Relaxed structures from a DFT study of AlBr3 adsorbed on Al-terminated γ-TiAl(110)

They can include metastable forms and reference structures, such as a clean host or a free molecule. Learned potentials proposed many of the starting structures, and made any amorphous part.

A slab (Al49Br3Ti36), relaxed in rev-vdW-DF2 with the first 48 atoms held:
88
Lattice="12.1905 0 0 -4.0635 11.2331 0 0 0 25" pbc="T T F"
Al 0 1.404 6
Al 4.064 1.404 6
Al 8.127 1.404 6
Al 0 4.212 6
Al 4.064 4.212 6
Al 8.127 4.212 6
Al 0 7.021 6
Al 4.064 7.021 6
Al 8.127 7.021 6
Al 0 9.829 6
Al 4.064 9.829 6
Al 8.127 9.829 6
Ti 2.032 0 7.404
Ti 6.095 0 7.404
Ti 10.159 0 7.404
Ti 2.032 2.808 7.404
Ti 6.095 2.808 7.404
Ti 10.159 2.808 7.404
Ti -2.032 5.617 7.404
Ti 2.032 5.617 7.404
Ti 6.095 5.617 7.404
Ti -2.032 8.425 7.404
Ti 2.032 8.425 7.404
Ti 6.095 8.425 7.404
Al 0 1.404 8.808
Al 4.064 1.404 8.808
Al 8.127 1.404 8.808
Al 0 4.212 8.808
Al 4.064 4.212 8.808
Al 8.127 4.212 8.808
Al 0 7.021 8.808
Al 4.064 7.021 8.808
Al 8.127 7.021 8.808
Al 0 9.829 8.808
Al 4.064 9.829 8.808
Al 8.127 9.829 8.808
Ti 2.032 0 10.212
Ti 6.095 0 10.212
Ti 10.159 0 10.212
Ti 2.032 2.808 10.212
Ti 6.095 2.808 10.212
Ti 10.159 2.808 10.212
Ti -2.032 5.617 10.212
Ti 2.032 5.617 10.212
Ti 6.095 5.617 10.212
Ti -2.032 8.425 10.212
Ti 2.032 8.425 10.212
Ti 6.095 8.425 10.212
Al -0.001 1.404 11.634
Al 4.067 1.407 11.633
Al 8.124 1.407 11.63
Al 0 4.203 11.63
Al 0 7.026 11.627
Al 4.068 7.011 11.637
Al 8.122 7.011 11.638
Al 0.001 9.832 11.634
Al 4.061 9.827 11.631
Al 8.128 9.828 11.63
Al 4.073 4.22 11.651
Al 8.118 4.221 11.651
Ti 2.026 -0.001 13.04
Ti 6.099 0.009 13.04
Ti -1.998 5.613 13.036
Ti 1.998 5.612 13.034
Ti -2.031 8.425 13.048
Ti 2.029 8.426 13.047
Ti 6.095 8.418 13.024
Ti 6.096 11.224 13.035
Ti 2.042 2.808 13.057
Ti 6.098 2.824 13.074
Ti 10.145 2.809 13.052
Ti 6.097 5.608 13.164
Al 4.023 7.038 14.347
Al -0.006 1.403 14.363
Al 4.061 1.389 14.353
Al 8.135 1.386 14.354
Al -0.001 4.202 14.386
Al 0 7.023 14.372
Al 8.168 7.039 14.354
Al 0.001 9.832 14.357
Al 4.064 9.823 14.359
Al 8.126 9.828 14.36
Al 3.976 4.203 14.513
Al 8.217 4.198 14.515
Al 6.105 5.587 15.888
Br 7.949 4.221 17.018
Br 4.226 4.3 17.026
Br 6.194 7.474 17.296

A slab (Al49Br3Ti36), relaxed in rev-vdW-DF2 with the first 48 atoms held:
88
Lattice="12.1905 0 0 -4.0635 11.2331 0 0 0 25" pbc="T T F"
Al 0 1.404 6
Al 4.064 1.404 6
Al 8.127 1.404 6
Al 0 4.212 6
Al 4.064 4.212 6
Al 8.127 4.212 6
Al 0 7.021 6
Al 4.064 7.021 6
Al 8.127 7.021 6
Al 0 9.829 6
Al 4.064 9.829 6
Al 8.127 9.829 6
Ti 2.032 0 7.404
Ti 6.095 0 7.404
Ti 10.159 0 7.404
Ti 2.032 2.808 7.404
Ti 6.095 2.808 7.404
Ti 10.159 2.808 7.404
Ti -2.032 5.617 7.404
Ti 2.032 5.617 7.404
Ti 6.095 5.617 7.404
Ti -2.032 8.425 7.404
Ti 2.032 8.425 7.404
Ti 6.095 8.425 7.404
Al 0 1.404 8.808
Al 4.064 1.404 8.808
Al 8.127 1.404 8.808
Al 0 4.212 8.808
Al 4.064 4.212 8.808
Al 8.127 4.212 8.808
Al 0 7.021 8.808
Al 4.064 7.021 8.808
Al 8.127 7.021 8.808
Al 0 9.829 8.808
Al 4.064 9.829 8.808
Al 8.127 9.829 8.808
Ti 2.032 0 10.212
Ti 6.095 0 10.212
Ti 10.159 0 10.212
Ti 2.032 2.808 10.212
Ti 6.095 2.808 10.212
Ti 10.159 2.808 10.212
Ti -2.032 5.617 10.212
Ti 2.032 5.617 10.212
Ti 6.095 5.617 10.212
Ti -2.032 8.425 10.212
Ti 2.032 8.425 10.212
Ti 6.095 8.425 10.212
Al 0.004 1.394 11.646
Al 4.054 1.395 11.635
Al 8.134 1.414 11.633
Al 0 4.216 11.626
Al 4.061 4.206 11.632
Al 8.132 4.213 11.638
Al 0 7.031 11.637
Al 4.061 7.018 11.63
Al 8.129 7.017 11.626
Al 4.066 9.826 11.63
Al 8.132 9.834 11.646
Al -0.005 9.835 11.651
Ti 6.136 0.002 13.042
Ti 10.141 0.007 13.045
Ti 2.026 2.798 13.031
Ti -2.026 5.633 13.043
Ti 2.037 5.611 13.033
Ti 6.083 5.606 13.038
Ti 6.09 8.417 13.04
Ti 6.094 2.801 13.051
Ti 10.185 2.812 13.064
Ti -2.019 8.444 13.076
Ti 2.036 8.434 13.054
Ti -2.062 11.215 13.15
Al 4.085 1.405 14.339
Al 0.003 4.235 14.344
Al 8.111 6.994 14.333
Al 8.14 1.413 14.377
Al 4.055 4.201 14.365
Al 8.132 4.212 14.356
Al 0.014 7.025 14.367
Al 4.062 7.016 14.362
Al 4.075 9.826 14.383
Al -0.043 1.435 14.478
Al 0.092 9.83 14.485
Al 7.994 9.79 14.477
Al -2.129 11.061 15.822
Br 0.899 1.697 17.034
Br 8.42 9.436 16.958
Br -0.172 10.333 17.114

A slab (Al49Br3Ti36), relaxed in rev-vdW-DF2 with the first 48 atoms held:
88
Lattice="12.1905 0 0 -4.0635 11.2331 0 0 0 25" pbc="T T F"
Al 0 1.404 6
Al 4.064 1.404 6
Al 8.127 1.404 6
Al 0 4.212 6
Al 4.064 4.212 6
Al 8.127 4.212 6
Al 0 7.021 6
Al 4.064 7.021 6
Al 8.127 7.021 6
Al 0 9.829 6
Al 4.064 9.829 6
Al 8.127 9.829 6
Ti 2.032 0 7.404
Ti 6.095 0 7.404
Ti 10.159 0 7.404
Ti 2.032 2.808 7.404
Ti 6.095 2.808 7.404
Ti 10.159 2.808 7.404
Ti -2.032 5.617 7.404
Ti 2.032 5.617 7.404
Ti 6.095 5.617 7.404
Ti -2.032 8.425 7.404
Ti 2.032 8.425 7.404
Ti 6.095 8.425 7.404
Al 0 1.404 8.808
Al 4.064 1.404 8.808
Al 8.127 1.404 8.808
Al 0 4.212 8.808
Al 4.064 4.212 8.808
Al 8.127 4.212 8.808
Al 0 7.021 8.808
Al 4.064 7.021 8.808
Al 8.127 7.021 8.808
Al 0 9.829 8.808
Al 4.064 9.829 8.808
Al 8.127 9.829 8.808
Ti 2.032 0 10.212
Ti 6.095 0 10.212
Ti 10.159 0 10.212
Ti 2.032 2.808 10.212
Ti 6.095 2.808 10.212
Ti 10.159 2.808 10.212
Ti -2.032 5.617 10.212
Ti 2.032 5.617 10.212
Ti 6.095 5.617 10.212
Ti -2.032 8.425 10.212
Ti 2.032 8.425 10.212
Ti 6.095 8.425 10.212
Al 0.004 1.394 11.645
Al 4.053 1.395 11.636
Al 8.134 1.415 11.633
Al 0 4.217 11.626
Al 4.061 4.206 11.632
Al 8.132 4.214 11.638
Al 0 7.032 11.638
Al 4.061 7.019 11.63
Al 8.129 7.017 11.625
Al 4.067 9.827 11.63
Al 8.132 9.834 11.645
Al -0.005 9.836 11.652
Ti 6.136 0.003 13.044
Ti 10.142 0.008 13.045
Ti 2.024 2.798 13.031
Ti -2.026 5.635 13.043
Ti 2.038 5.612 13.033
Ti 6.082 5.607 13.038
Ti 6.09 8.418 13.039
Ti 6.093 2.801 13.051
Ti 10.186 2.814 13.064
Ti -2.019 8.444 13.076
Ti 2.036 8.435 13.055
Ti -2.063 11.216 13.151
Al 4.084 1.405 14.34
Al 0.004 4.238 14.344
Al 8.11 6.995 14.332
Al 8.142 1.415 14.377
Al 4.053 4.201 14.365
Al 8.132 4.213 14.356
Al 0.016 7.027 14.367
Al 4.062 7.018 14.361
Al 4.076 9.827 14.383
Al -0.045 1.437 14.477
Al 0.091 9.831 14.487
Al 7.996 9.792 14.477
Al -2.13 11.067 15.823
Br 0.901 1.703 17.037
Br 8.416 9.445 16.959
Br -0.176 10.334 17.115
